Relaxed structures from a DFT study of Cr on Si's site in SiC (P63mc)

They can include metastable forms and reference structures, such as a clean host or a free molecule. Learned potentials proposed many of the starting structures, and made any amorphous part.

A periodic cell (C48CrSi47, charge -2, atomic moments summing to 2.9 μB), relaxed in r2SCAN:
96
Lattice="0 0 10.0772 9.2335 5.3309 0 0 10.6619 0" pbc="T T T"
Si 1.54 2.666 0.029
Si 4.619 2.672 0.004
Si 0 5.32 0.005
Si 3.085 5.329 0.004
Si 6.162 5.335 0.005
Si 9.23 5.331 0.017
Si 1.533 7.993 0.002
Si 4.617 8.002 0.006
Si 7.693 7.994 0.017
Si 3.068 10.667 0.005
Si 6.15 10.659 0.002
Si 7.7 13.324 0.006
C 7.573 8.047 1.837
C 9.215 15.861 1.839
C 1.669 2.743 1.851
C 0.001 5.325 1.892
C 6.151 5.327 1.887
C 3.089 5.352 1.889
C 1.54 7.978 1.888
C 4.593 8 1.89
C 3.073 10.666 1.892
C 6.14 10.672 1.888
C 4.64 13.326 1.888
C 7.686 13.305 1.89
Si 3.078 1.799 2.514
Si 1.557 4.432 2.515
Si 4.616 4.443 2.51
Si 3.076 7.111 2.512
Si 6.161 7.114 2.511
Cr 9.226 7.103 2.488
Si 1.519 9.764 2.507
Si 4.606 9.772 2.512
Si 7.678 9.76 2.507
Si 6.157 12.435 2.512
Si 9.227 12.431 2.512
Si 7.703 15.105 2.512
C 3.08 1.779 4.417
C 1.542 4.443 4.417
C 4.616 4.442 4.411
C -0.001 7.104 4.412
C 3.077 7.109 4.411
C 6.151 7.109 4.413
C 1.534 9.771 4.411
C 4.613 9.774 4.412
C 7.691 9.77 4.411
C 6.156 12.437 4.411
C 7.693 15.099 4.414
C 0.003 1.778 4.553
Si 1.524 2.657 5.049
Si 0 5.322 5.031
Si 3.076 5.33 5.033
Si 6.162 5.334 5.029
Si 9.229 5.352 5.045
Si 1.539 7.998 5.03
Si 4.619 7.996 5.031
Si 7.711 7.981 5.044
Si 3.071 10.666 5.03
Si 6.157 10.66 5.03
Si 4.615 13.325 5.033
Si 7.695 13.329 5.032
C 1.557 2.675 6.947
C 0 5.329 6.922
C 3.084 5.335 6.921
C 6.156 5.331 6.921
C 1.541 7.99 6.92
C 4.612 7.999 6.921
C 7.681 8.006 6.944
C 0.002 10.644 6.944
C 3.076 10.662 6.922
C 6.152 10.666 6.92
C 4.624 13.33 6.921
C 7.695 13.322 6.921
Si 1.538 0.892 7.566
Si 0.003 3.55 7.566
Si 3.089 3.56 7.564
Si 1.542 6.215 7.556
Si 4.622 6.223 7.557
Si 7.698 6.221 7.562
Si 0.003 8.876 7.561
Si 3.076 8.887 7.557
Si 6.149 8.891 7.561
Si 7.696 11.547 7.557
Si 4.615 11.554 7.556
Si 6.162 14.217 7.557
C 3.096 3.564 9.438
C 7.692 6.218 9.446
C 0.002 8.867 9.436
C 6.142 8.895 9.436
C 1.542 0.89 9.452
C 0.003 3.555 9.452
C 1.543 6.214 9.451
C 4.622 6.226 9.45
C 3.073 8.887 9.452
C 7.694 11.545 9.452
C 4.614 11.556 9.451
C 6.164 14.217 9.45

A periodic cell (C48CrSi47, charge -4), relaxed in r2SCAN:
96
Lattice="0 0 10.0772 9.2335 5.3309 0 0 10.6619 0" pbc="T T T"
Si 1.564 2.674 0.015
Si 0.015 5.319 0.002
Si 3.101 5.338 0.005
Si 6.183 5.34 0.007
Si 1.551 7.991 0.001
Si 4.633 8.006 0.006
Si 7.7 7.99 0.019
Si 0.001 10.661 0.018
Si 3.079 10.672 0.002
Si 6.162 10.665 0.002
Si 4.639 13.333 0.004
Si 7.716 13.327 0.006
C 7.623 8.004 1.849
C 1.627 2.71 1.861
C 3.092 5.344 1.885
C 6.153 5.321 1.89
C 1.544 7.968 1.884
C 4.599 8 1.886
C 9.232 10.645 1.887
C 3.068 10.658 1.886
C 6.14 10.668 1.885
C 4.642 13.32 1.884
C 7.695 13.299 1.886
C 9.211 15.917 1.851
Si 3.074 1.786 2.509
Si 1.55 4.422 2.508
Si 4.614 4.433 2.513
Si 3.076 7.105 2.511
Si 6.161 7.112 2.5
Si 7.676 9.739 2.507
Si 1.509 9.762 2.507
Si 4.601 9.767 2.513
Si 6.158 12.427 2.511
Si 9.227 12.418 2.512
Si 7.704 15.095 2.5
Cr 0.027 1.78 2.562
C 1.528 4.426 4.407
C 4.601 4.426 4.408
C 3.063 7.094 4.408
C 6.14 7.096 4.403
C 1.518 9.753 4.403
C 4.595 9.758 4.407
C 7.673 9.754 4.403
C 3.064 12.426 4.407
C 6.142 12.422 4.409
C 9.216 12.416 4.408
C 7.68 15.086 4.403
C 9.224 7.095 4.539
Si 1.504 2.638 5.046
Si 3.063 5.313 5.034
Si 6.151 5.322 5.029
Si 9.226 5.345 5.042
Si 1.524 7.984 5.027
Si 4.608 7.98 5.03
Si 7.71 7.971 5.04
Si 6.144 10.643 5.028
Si 9.222 10.63 5.032
Si 3.051 10.656 5.031
Si 4.6 13.311 5.033
Si 7.682 13.316 5.03
C 1.553 2.667 6.946
C 3.08 5.325 6.921
C 6.154 5.323 6.918
C 1.533 7.981 6.916
C 4.606 7.987 6.922
C 7.675 7.997 6.941
C 3.072 10.653 6.919
C 6.147 10.655 6.916
C 9.229 10.652 6.92
C 4.619 13.321 6.92
C 7.687 13.313 6.922
C 9.229 15.965 6.941
Si 1.538 6.205 7.548
Si 3.072 8.879 7.548
Si 4.611 11.545 7.547
Si 7.692 11.538 7.548
Si 6.158 14.212 7.549
Si 1.534 0.886 7.552
Si 0.002 3.54 7.552
Si 3.086 3.552 7.558
Si 4.62 6.213 7.55
Si 7.696 6.214 7.551
Si 6.148 8.882 7.555
Si 9.232 14.201 7.555
C 0.016 3.553 9.449
C 3.119 3.571 9.442
C 1.56 6.215 9.446
C 4.645 6.23 9.449
C 7.712 6.222 9.438
C 0.023 8.868 9.437
C 3.088 8.892 9.446
C 6.158 8.904 9.436
C 7.712 11.546 9.447
C 1.551 11.555 9.449
C 4.628 11.56 9.445
C 6.184 14.224 9.448

A periodic cell (C48CrSi47, charge -4, atomic moments summing to 3.1 μB), relaxed in r2SCAN:
96
Lattice="0 0 10.0772 9.2335 5.3309 0 0 10.6619 0" pbc="T T T"
Si 0.005 0.002 0.028
Si 1.546 2.67 0.026
Si 4.621 2.675 0.006
Si 0.005 5.322 0.006
Si 3.089 5.33 0.006
Si 6.17 5.339 0.006
Si 1.537 7.996 0.006
Si 4.622 8.007 0.007
Si 7.699 7.999 0.027
Si 3.072 10.671 0.006
Si 6.154 10.661 0.006
Si 7.706 13.326 0.007
C 1.687 2.75 1.827
C 7.548 8.08 1.829
C 0 10.492 1.83
C -0.001 5.333 1.888
C 6.153 5.329 1.888
C 3.09 5.351 1.892
C 1.55 7.972 1.892
C 4.592 7.999 1.892
C 3.08 10.66 1.889
C 6.141 10.682 1.892
C 4.642 13.327 1.892
C 7.685 13.304 1.892
Cr 0 1.779 2.501
Si 3.057 1.792 2.508
Si 1.541 4.416 2.509
Si 4.615 4.441 2.51
Si 3.076 7.108 2.514
Si 6.175 7.122 2.51
Si 7.688 9.748 2.509
Si 1.514 9.779 2.509
Si 4.611 9.774 2.512
Si 6.155 12.437 2.514
Si 9.232 12.434 2.511
Si 7.717 15.114 2.51
C 3.076 1.778 4.413
C 1.539 4.44 4.413
C 4.614 4.441 4.411
C 3.075 7.107 4.411
C 6.149 7.109 4.414
C 1.533 9.767 4.414
C 4.611 9.772 4.411
C 7.687 9.771 4.414
C 6.154 12.436 4.411
C 9.23 12.434 4.411
C 7.692 15.097 4.415
C 9.227 7.104 4.575
Si 1.513 2.65 5.046
Si 3.073 5.329 5.034
Si 6.162 5.335 5.033
Si 9.23 5.354 5.05
Si 1.536 7.998 5.034
Si 4.617 7.994 5.035
Si 7.713 7.981 5.049
Si 9.231 10.65 5.032
Si 3.067 10.665 5.032
Si 6.156 10.659 5.034
Si 4.612 13.323 5.034
Si 7.693 13.328 5.035
C 1.553 2.673 6.947
C 3.078 5.332 6.921
C 6.151 5.328 6.923
C 1.535 7.987 6.921
C 4.606 7.997 6.923
C 7.671 8.005 6.949
C 3.071 10.661 6.923
C 6.145 10.663 6.921
C 9.229 10.657 6.923
C 4.618 13.326 6.921
C 7.69 13.317 6.923
C 9.23 15.968 6.949
Si 1.533 0.89 7.561
Si 3.088 3.559 7.558
Si 1.54 6.214 7.551
Si 4.619 6.222 7.552
Si 7.697 6.22 7.56
Si 0 8.873 7.559
Si 3.071 8.885 7.551
Si 6.145 8.89 7.559
Si 9.232 8.879 7.56
Si 7.692 11.544 7.551
Si 4.613 11.553 7.551
Si 6.159 14.216 7.552
C 0.007 3.561 9.446
C 3.105 3.569 9.431
C 1.549 6.217 9.449
C 7.699 6.222 9.446
C 0.007 8.867 9.434
C 3.078 8.889 9.449
C 6.144 8.899 9.433
C 7.699 11.548 9.449
C 1.548 11.553 9.447
C 4.619 11.56 9.449
C 4.628 6.229 9.45
C 6.17 14.22 9.45

A periodic cell (C48CrSi47, charge -3, atomic moments summing to 3.3 μB), relaxed in r2SCAN:
96
Lattice="0 0 10.0772 9.2335 5.3309 0 0 10.6619 0" pbc="T T T"
Si 0.001 0.001 0.031
Si 1.542 2.667 0.032
Si 4.617 2.672 0.011
Si 0 5.319 0.011
Si 3.084 5.327 0.011
Si 6.165 5.336 0.009
Si 1.532 7.994 0.01
Si 4.616 8.004 0.011
Si 7.695 7.997 0.03
Si 3.068 10.668 0.011
Si 6.15 10.657 0.01
Si 7.701 13.323 0.011
C 1.684 2.749 1.832
C 7.549 8.079 1.83
C 0 10.494 1.832
C -0.001 5.333 1.89
C 6.153 5.329 1.889
C 3.089 5.351 1.893
C 1.548 7.973 1.893
C 4.591 7.998 1.893
C 3.079 10.66 1.891
C 6.14 10.681 1.893
C 4.641 13.327 1.893
C 7.684 13.305 1.893
Si 3.059 1.793 2.506
Si 1.542 4.417 2.506
Si 4.615 4.441 2.505
Si 3.075 7.108 2.509
Si 6.174 7.122 2.504
Cr 9.231 7.109 2.501
Si 7.688 9.748 2.505
Si 1.514 9.779 2.504
Si 4.611 9.774 2.507
Si 6.155 12.436 2.509
Si 9.231 12.434 2.507
Si 7.717 15.113 2.505
C 3.081 1.779 4.414
C 1.542 4.443 4.414
C 4.617 4.442 4.409
C 3.076 7.109 4.41
C 6.152 7.111 4.412
C 1.536 9.77 4.412
C 4.614 9.773 4.41
C 7.69 9.771 4.412
C 6.157 12.436 4.41
C 9.232 12.436 4.41
C 7.695 15.099 4.412
C 9.232 7.106 4.575
Si 1.517 2.652 5.042
Si -0.001 5.32 5.026
Si 3.076 5.33 5.028
Si 6.165 5.336 5.025
Si 9.232 5.356 5.043
Si 1.538 8.001 5.027
Si 4.619 7.994 5.028
Si 7.716 7.982 5.043
Si 3.069 10.666 5.025
Si 6.159 10.658 5.027
Si 4.616 13.325 5.027
Si 7.694 13.33 5.028
C 1.558 2.676 6.946
C 0.001 5.329 6.921
C 3.081 5.335 6.918
C 6.155 5.33 6.92
C 1.538 7.99 6.918
C 4.609 7.999 6.92
C 7.676 8.007 6.947
C 0 10.641 6.947
C 3.076 10.663 6.92
C 6.15 10.663 6.918
C 4.622 13.327 6.918
C 7.694 13.319 6.92
Si 1.536 0.891 7.568
Si 0.001 3.549 7.567
Si 3.09 3.561 7.565
Si 1.541 6.217 7.558
Si 4.62 6.223 7.558
Si 7.698 6.221 7.566
Si 0 8.875 7.566
Si 3.072 8.886 7.558
Si 6.147 8.889 7.565
Si 7.693 11.544 7.558
Si 4.615 11.553 7.558
Si 6.16 14.216 7.558
C 0.003 3.558 9.449
C 3.1 3.567 9.434
C 7.694 6.218 9.448
C 0.001 8.865 9.436
C 6.139 8.895 9.435
C 1.544 11.551 9.449
C 1.543 6.214 9.452
C 4.622 6.227 9.451
C 3.072 8.887 9.451
C 7.693 11.544 9.451
C 4.614 11.556 9.452
C 6.165 14.216 9.451

A periodic cell (C48CrSi47, charge -1, atomic moments summing to 2.4 μB), relaxed in r2SCAN:
96
Lattice="0 0 10.0772 9.2335 5.3309 0 0 10.6619 0" pbc="T T T"
Si 1.536 2.663 0.015
Si 4.617 2.667 0.004
Si -0.001 5.323 0.002
Si 3.08 5.329 0.004
Si 6.158 5.332 0
Si 3.071 10.665 0.002
C 7.603 8.028 1.834
C 9.215 15.896 1.832
C 1.611 2.706 1.876
C -0.001 5.322 1.89
C 3.083 5.341 1.89
C 6.152 5.328 1.889
C 1.539 7.983 1.884
C 4.597 8.002 1.885
C 3.07 10.665 1.89
C 6.144 10.669 1.885
C 4.628 13.327 1.89
C 7.69 13.307 1.885
Si 3.077 1.789 2.525
Si 1.549 4.435 2.526
Si 4.614 4.441 2.517
Si 3.075 7.109 2.515
Si 6.144 7.114 2.508
Cr 9.217 7.097 2.524
Si 1.526 9.766 2.512
Si 4.608 9.775 2.514
Si 7.682 9.765 2.514
Si 6.155 12.435 2.515
Si 9.23 12.43 2.514
Si 7.694 15.091 2.507
C 3.083 1.78 4.421
C 1.544 4.446 4.422
C 4.617 4.443 4.414
C 7.698 4.445 4.41
C 0.001 7.106 4.411
C 3.081 7.108 4.41
C 6.159 7.11 4.41
C 1.54 9.772 4.412
C 4.616 9.776 4.411
C 7.693 9.775 4.412
C 6.157 12.442 4.411
C 0.024 1.793 4.538
Si 0.009 0.013 5.044
Si 4.619 2.666 5.039
Si 0.003 5.328 5.036
Si 3.079 5.332 5.039
Si 6.16 5.333 5.032
Si 1.542 7.996 5.031
Si 4.621 7.997 5.031
Si 7.71 7.998 5.046
Si 3.077 10.665 5.036
Si 6.157 10.665 5.031
Si 7.697 13.331 5.031
Si 1.543 2.668 5.062
C 4.623 2.668 6.927
C 0.001 5.33 6.925
C 3.084 5.335 6.927
C 6.156 5.331 6.922
C 1.543 7.991 6.919
C 4.615 7.998 6.919
C 7.686 8.004 6.939
C 0.002 10.651 6.938
C 3.078 10.662 6.925
C 6.154 10.668 6.919
C 7.695 13.324 6.919
C 1.558 2.676 6.954
Si 1.541 0.892 7.563
Si 0.004 3.553 7.564
Si 3.089 3.56 7.569
Si 1.542 6.217 7.557
Si 4.621 6.223 7.557
Si 7.696 6.22 7.555
Si 0.004 8.875 7.552
Si 3.078 8.886 7.555
Si 6.149 8.892 7.554
Si 7.696 11.549 7.555
Si 4.616 11.553 7.557
Si 6.162 14.216 7.557
C 7.689 6.215 9.44
C 0.001 8.871 9.431
C 6.145 8.892 9.433
C 3.088 3.559 9.453
C 1.541 6.214 9.452
C 4.619 6.222 9.452
C 3.073 8.886 9.45
C 9.232 8.883 9.454
C 1.538 11.548 9.453
C 7.693 11.545 9.45
C 4.614 11.554 9.452
C 6.16 14.216 9.452
Si 9.224 5.326 10.073
Si 1.533 7.993 10.073
Si 4.615 8.002 10.074
Si 7.686 7.99 10.075
Si 6.15 10.658 10.074
Si 7.699 13.323 10.074

A periodic cell (C48CrSi47, charge +1, atomic moments summing to 1 μB), relaxed in r2SCAN:
96
Lattice="0 0 10.0772 9.2335 5.3309 0 0 10.6619 0" pbc="T T T"
Si 0 5.334 0
Si 3.075 5.331 -0.001
Si 1.544 7.997 0.001
Si 7.691 13.326 0.001
C 1.537 2.682 1.869
C 4.605 2.666 1.887
C -0.001 5.337 1.891
C 3.075 5.33 1.889
C 6.149 5.328 1.889
C 1.542 7.996 1.889
C 4.622 7.996 1.887
C 7.688 8.02 1.879
C 0.005 10.632 1.901
C 3.086 10.659 1.887
C 6.157 10.664 1.887
C 7.691 13.323 1.891
Si 4.607 4.439 2.525
Si 7.667 4.43 2.531
Si 1.533 4.467 2.537
Si 0 7.114 2.526
Si 3.082 7.108 2.525
Si 6.144 7.093 2.528
Cr 9.23 7.103 2.519
Si 1.567 9.762 2.531
Si 4.624 9.771 2.523
Si 7.697 9.8 2.536
Si 3.085 12.423 2.529
Si 6.151 12.437 2.525
C 1.538 4.443 4.422
C 4.613 4.441 4.417
C 3.076 7.106 4.416
C 6.146 7.104 4.415
C 9.232 7.102 4.42
C 1.544 9.767 4.417
C 4.617 9.772 4.416
C 7.692 9.776 4.422
C 3.083 12.436 4.414
C 6.154 12.438 4.416
C 9.232 12.438 4.419
C 7.688 15.098 4.419
Si 1.563 2.671 5.037
Si 3.08 5.333 5.046
Si 6.148 5.327 5.047
Si 1.539 7.989 5.046
Si 4.609 7.998 5.043
Si 7.666 8.002 5.036
Si 3.083 10.659 5.046
Si 6.152 10.664 5.046
Si 9.232 10.664 5.05
Si 4.621 13.328 5.044
Si 7.693 13.319 5.046
Si 9.232 15.958 5.039
C 0 0.002 6.923
C 1.538 2.664 6.923
C 0 5.332 6.932
C 3.077 5.332 6.93
C 6.153 5.329 6.929
C 1.54 7.996 6.932
C 4.616 7.995 6.928
C 7.694 7.994 6.921
C 3.08 10.66 6.928
C 6.156 10.663 6.93
C 4.617 13.326 6.928
C 7.695 13.327 6.932
Si 0 3.555 7.549
Si 1.544 11.548 7.549
Si 3.082 3.555 7.553
Si 1.54 6.22 7.563
Si 4.615 6.219 7.561
Si 7.691 6.216 7.551
Si 0.001 8.882 7.558
Si 3.08 8.885 7.561
Si 6.152 8.887 7.553
Si 4.619 11.55 7.56
Si 7.695 11.55 7.562
Si 6.155 14.214 7.561
C 0.001 3.556 9.446
C 7.694 6.215 9.449
C 1.542 11.546 9.446
C 3.078 3.555 9.45
C 6.155 3.553 9.456
C 1.539 6.221 9.457
C 4.616 6.218 9.456
C 0.001 8.888 9.461
C 3.081 8.885 9.455
C 6.157 8.885 9.452
C 4.619 11.55 9.454
C 7.698 11.552 9.456
Si 1.536 2.661 10.045
Si 7.697 7.992 10.046
Si 0.001 0.008 10.058
Si 6.15 5.327 10.075
Si 4.617 7.994 10.075
Si 3.083 10.659 10.074
Si 6.158 10.664 10.076
Si 4.614 13.325 10.074

A periodic cell (C92CrSi91, charge +2), relaxed in r2SCAN:
184
Lattice="1.5389 7.9964 10.0772 10.7724 7.9964 0 -9.2335 10.6619 0" pbc="T T T"
C 1.518 2.654 1.894
C 0 5.336 1.882
C 3.073 5.323 1.884
C -4.616 7.993 1.884
C -1.539 7.998 1.884
C 1.54 7.998 1.883
C 4.614 7.995 1.883
C 7.689 7.994 1.882
C -6.151 10.659 1.883
C -3.076 10.665 1.884
C 0.001 10.665 1.884
C 3.08 10.665 1.884
C 6.162 10.663 1.884
C 9.251 10.651 1.893
C -4.625 13.328 1.885
C -1.54 13.332 1.883
C 1.538 13.331 1.884
C 4.616 13.329 1.884
C 7.697 13.32 1.884
C -3.081 15.991 1.884
C 0.003 16 1.884
C 3.073 15.999 1.884
C 1.538 18.678 1.893
Si -1.531 4.48 2.533
Si 1.53 4.48 2.534
Si -3.075 7.112 2.517
Si 0 7.123 2.516
Si 3.074 7.112 2.517
Si 6.143 7.102 2.518
Si 7.666 9.748 2.534
Si -4.603 9.767 2.518
Si -1.536 9.776 2.515
Si 1.539 9.776 2.514
Si 4.611 9.771 2.518
Cr 10.771 9.774 2.522
Si -6.127 12.412 2.535
Si -3.074 12.437 2.518
Si 0 12.44 2.517
Si 3.077 12.441 2.517
Si 6.153 12.441 2.52
Si -4.617 15.105 2.52
Si -1.545 15.104 2.519
Si 1.538 15.103 2.521
Si 4.621 15.103 2.519
Si -0.037 17.759 2.535
Si 3.114 17.759 2.535
C 1.538 4.45 4.414
C 0 7.11 4.409
C 3.076 7.11 4.409
C -4.614 9.774 4.411
C -1.538 9.775 4.409
C 1.538 9.774 4.408
C 4.614 9.773 4.409
C 7.688 9.771 4.414
C -6.15 12.437 4.415
C -3.077 12.439 4.41
C -0.001 12.44 4.411
C 3.077 12.439 4.411
C 6.155 12.44 4.412
C 9.233 12.446 4.414
C -4.618 15.105 4.413
C -1.541 15.105 4.411
C 1.538 15.105 4.413
C 4.618 15.105 4.411
C 7.695 15.106 4.409
C -3.08 17.769 4.41
C -0.006 17.767 4.415
C 3.083 17.768 4.414
C 1.538 20.437 4.369
Si -0.001 5.343 5.045
Si -1.54 8 5.034
Si 1.538 8.001 5.032
Si 4.615 7.997 5.034
Si -3.074 10.662 5.036
Si 0 10.663 5.03
Si 3.075 10.663 5.031
Si 6.141 10.668 5.039
Si 9.189 10.688 5.037
Si -4.604 13.332 5.042
Si -1.537 13.327 5.036
Si 1.538 13.325 5.033
Si 4.613 13.328 5.035
Si 7.683 13.337 5.04
Si -6.147 16.002 5.04
Si -3.078 15.993 5.038
Si -0.003 15.98 5.04
Si 3.08 15.98 5.04
Si 6.156 15.993 5.037
Si 1.539 18.609 5.037
Si -1.549 18.653 5.045
Si 4.627 18.654 5.046
Si 3.121 21.35 5.037
C 1.539 8 6.922
C -3.076 10.663 6.925
C 0 10.665 6.922
C 3.077 10.663 6.921
C 6.155 10.662 6.924
C -4.618 13.327 6.925
C -1.539 13.327 6.925
C 1.539 13.331 6.923
C 4.617 13.326 6.925
C 7.695 13.329 6.924
C 10.773 13.332 6.926
C -6.158 15.995 6.925
C -3.08 15.992 6.924
C -0.001 15.994 6.924
C 3.078 15.994 6.923
C 6.157 15.993 6.923
C 9.233 15.995 6.922
C -4.617 18.658 6.922
C -1.541 18.658 6.925
C 1.538 18.666 6.913
C 4.619 18.658 6.926
C 0.004 21.322 6.913
C 3.071 21.322 6.913
Si -0.003 8.887 7.541
Si 3.08 8.885 7.541
Si 1.539 11.555 7.54
Si 4.614 11.551 7.549
Si -1.538 11.551 7.55
Si 7.688 11.555 7.554
Si -3.077 14.216 7.556
Si -0.001 14.216 7.554
Si 3.079 14.216 7.553
Si 6.154 14.217 7.555
Si 9.231 14.221 7.554
Si -7.694 16.888 7.551
Si -4.616 16.882 7.554
Si -1.542 16.879 7.557
Si 1.539 16.876 7.553
Si 4.62 16.879 7.556
Si 7.693 16.882 7.554
Si -3.08 19.546 7.555
Si -0.005 19.546 7.553
Si 3.082 19.545 7.553
Si 6.159 19.547 7.558
Si 1.538 22.219 7.553
Si 4.621 22.216 7.554
C 3.082 8.884 9.444
C 1.54 11.556 9.444
C 0.001 14.218 9.449
C 3.077 14.217 9.448
C 6.154 14.214 9.449
C 9.232 14.218 9.449
C -4.617 16.88 9.449
C -1.54 16.882 9.449
C 1.539 16.885 9.445
C 4.616 16.881 9.449
C 7.694 16.881 9.45
C 10.769 16.882 9.444
C -3.078 19.546 9.449
C 0.001 19.549 9.445
C 3.078 19.548 9.445
C -1.54 22.212 9.448
C 1.538 22.216 9.445
C 4.612 22.214 9.447
C -1.535 11.55 9.457
C 4.614 11.548 9.456
C -3.077 14.214 9.45
C 6.158 19.548 9.451
C 3.077 24.884 9.456
Si 1.539 8.009 10.031
Si 0.009 10.659 10.03
Si 3.069 10.658 10.03
Si -1.537 13.332 10.071
Si 1.539 13.338 10.067
Si 4.614 13.331 10.071
Si 7.692 13.328 10.072
Si -3.075 15.991 10.072
Si -0.001 15.997 10.072
Si 3.078 15.996 10.071
Si 6.153 15.992 10.071
Si 9.226 15.991 10.067
Si -4.608 18.653 10.067
Si -1.536 18.658 10.072
Si 1.539 18.66 10.073
Si 4.617 18.659 10.072
Si 7.693 18.656 10.071
Si -3.076 21.32 10.071
Si 0 21.324 10.072
Si 3.076 21.323 10.073
Si 6.155 21.324 10.073
Si 1.534 23.991 10.071
Si 4.619 23.99 10.071

A periodic cell (C92CrSi91, atomic moments summing to 1.8 μB), relaxed in r2SCAN:
184
Lattice="1.5389 7.9964 10.0772 10.7724 7.9964 0 -9.2335 10.6619 0" pbc="T T T"
Si -3.079 5.33 0
Si -0.001 5.329 0.001
Si 3.078 5.332 -0.001
Si 6.154 5.332 0
Si -4.618 7.997 0
Si -1.541 7.995 0.001
Si 1.538 7.995 0.001
Si 4.615 7.997 -0.001
Si -6.159 10.664 0.001
Si -3.08 10.662 -0.001
Si -0.002 10.661 0
Si 3.076 10.662 -0.001
Si -4.617 13.327 0
Si -1.54 13.327 -0.001
Si 1.539 13.328 -0.001
Si 4.618 13.327 0
Si 3.078 15.993 0
C 1.591 2.696 1.869
C -0.001 5.334 1.89
C 3.084 5.341 1.888
C -4.619 7.997 1.888
C -1.541 7.997 1.889
C 1.538 7.998 1.889
C 4.616 8 1.887
C 7.689 7.994 1.887
C -6.155 10.66 1.89
C -3.078 10.66 1.888
C -0.002 10.662 1.888
C 3.073 10.663 1.887
C 6.146 10.66 1.887
C 9.184 10.69 1.866
C -4.605 13.326 1.889
C -1.537 13.324 1.887
C 1.54 13.327 1.888
C 4.619 13.323 1.888
C 7.69 13.335 1.889
C -3.079 15.992 1.888
C -0.007 15.983 1.887
C 3.082 15.984 1.889
C 1.536 18.599 1.869
Si -1.543 4.451 2.522
Si 1.543 4.456 2.522
Si -3.081 7.112 2.52
Si -0.001 7.111 2.518
Si 3.078 7.115 2.52
Si 6.151 7.107 2.518
Si -4.616 9.772 2.519
Si -1.54 9.773 2.519
Si 1.536 9.774 2.519
Si 4.609 9.775 2.52
Si 7.685 9.77 2.521
Cr 10.774 9.773 2.516
Si -6.142 12.436 2.523
Si -3.072 12.435 2.52
Si 0.002 12.438 2.518
Si 3.078 12.439 2.518
Si 6.157 12.437 2.52
Si -4.617 15.103 2.52
Si -1.544 15.098 2.52
Si 1.537 15.104 2.519
Si 4.62 15.098 2.519
Si -0.011 17.76 2.522
Si 3.083 17.761 2.523
C 1.54 4.446 4.415
C -0.002 7.109 4.413
C 3.077 7.11 4.414
C -4.62 9.774 4.413
C -1.541 9.773 4.413
C 1.536 9.774 4.413
C 4.613 9.774 4.413
C 7.69 9.771 4.414
C -6.153 12.439 4.416
C -3.077 12.438 4.414
C 0 12.439 4.413
C 3.076 12.439 4.413
C 6.155 12.438 4.415
C 9.229 12.442 4.415
C -4.618 15.104 4.415
C -1.541 15.103 4.414
C 1.537 15.105 4.414
C 4.615 15.103 4.414
C 7.691 15.106 4.414
C -3.08 17.769 4.412
C -0.005 17.766 4.415
C 3.077 17.765 4.417
C 1.538 20.435 4.474
Si -0.002 5.332 5.038
Si -1.541 7.996 5.036
Si 1.537 7.997 5.037
Si 4.616 7.997 5.037
Si -3.081 10.661 5.036
Si -0.003 10.662 5.036
Si 3.075 10.662 5.036
Si 6.153 10.66 5.037
Si 9.224 10.665 5.042
Si -4.615 13.327 5.039
Si -1.54 13.327 5.037
Si 1.538 13.328 5.036
Si 4.616 13.327 5.036
Si 7.692 13.33 5.04
Si -6.155 15.995 5.038
Si -3.079 15.993 5.038
Si -0.003 15.991 5.04
Si 3.077 15.99 5.04
Si 6.153 15.994 5.038
Si 1.536 18.649 5.044
Si -1.542 18.657 5.04
Si 4.614 18.658 5.04
Si 3.084 21.328 5.043
C 1.538 7.996 6.925
C -3.081 10.661 6.924
C -0.002 10.662 6.924
C 3.076 10.662 6.924
C 6.154 10.662 6.925
C -4.615 13.328 6.928
C -1.539 13.329 6.924
C 1.538 13.328 6.924
C 4.615 13.329 6.924
C 7.691 13.329 6.928
C 10.77 13.327 6.926
C -6.153 15.993 6.925
C -3.078 15.993 6.927
C -0.001 15.99 6.928
C 3.076 15.991 6.928
C 6.153 15.993 6.927
C 9.23 15.992 6.924
C -4.616 18.658 6.925
C -1.54 18.658 6.928
C 1.538 18.652 6.935
C 4.615 18.658 6.928
C -0.007 21.327 6.934
C 3.083 21.327 6.934
Si -0.004 8.884 7.553
Si 3.079 8.884 7.553
Si -1.543 11.552 7.55
Si 1.537 11.552 7.553
Si 4.617 11.551 7.551
Si 7.689 11.553 7.562
Si -3.077 14.216 7.558
Si -0.001 14.215 7.558
Si 3.076 14.215 7.559
Si 6.153 14.217 7.558
Si 9.232 14.216 7.557
Si -7.695 16.878 7.551
Si -4.616 16.883 7.558
Si -1.539 16.881 7.558
Si 1.537 16.876 7.563
Si 4.614 16.881 7.558
Si 7.692 16.881 7.556
Si -3.079 19.547 7.558
Si -0.001 19.547 7.558
Si 3.076 19.547 7.558
Si 6.154 19.547 7.558
Si 1.538 22.211 7.557
Si 4.621 22.215 7.561
C 3.076 8.885 9.447
C 1.538 11.55 9.447
C -1.545 11.553 9.442
C 4.621 11.553 9.443
C 10.771 16.88 9.446
C 3.077 24.872 9.443
C -3.078 14.216 9.453
C -0.001 14.214 9.453
C 3.076 14.215 9.453
C 6.155 14.217 9.452
C 9.233 14.216 9.452
C -4.618 16.883 9.453
C -1.54 16.881 9.453
C 1.537 16.879 9.457
C 4.615 16.881 9.453
C 7.693 16.882 9.451
C -3.08 19.547 9.453
C -0.002 19.546 9.453
C 3.076 19.547 9.453
C 6.154 19.547 9.452
C -1.54 22.214 9.456
C 1.538 22.211 9.452
C 4.618 22.213 9.455
Si 1.537 7.992 10.065
Si -0.004 10.663 10.063
Si 3.08 10.664 10.064
Si 9.232 15.992 10.075
Si 7.693 18.658 10.076
Si 1.538 23.988 10.076
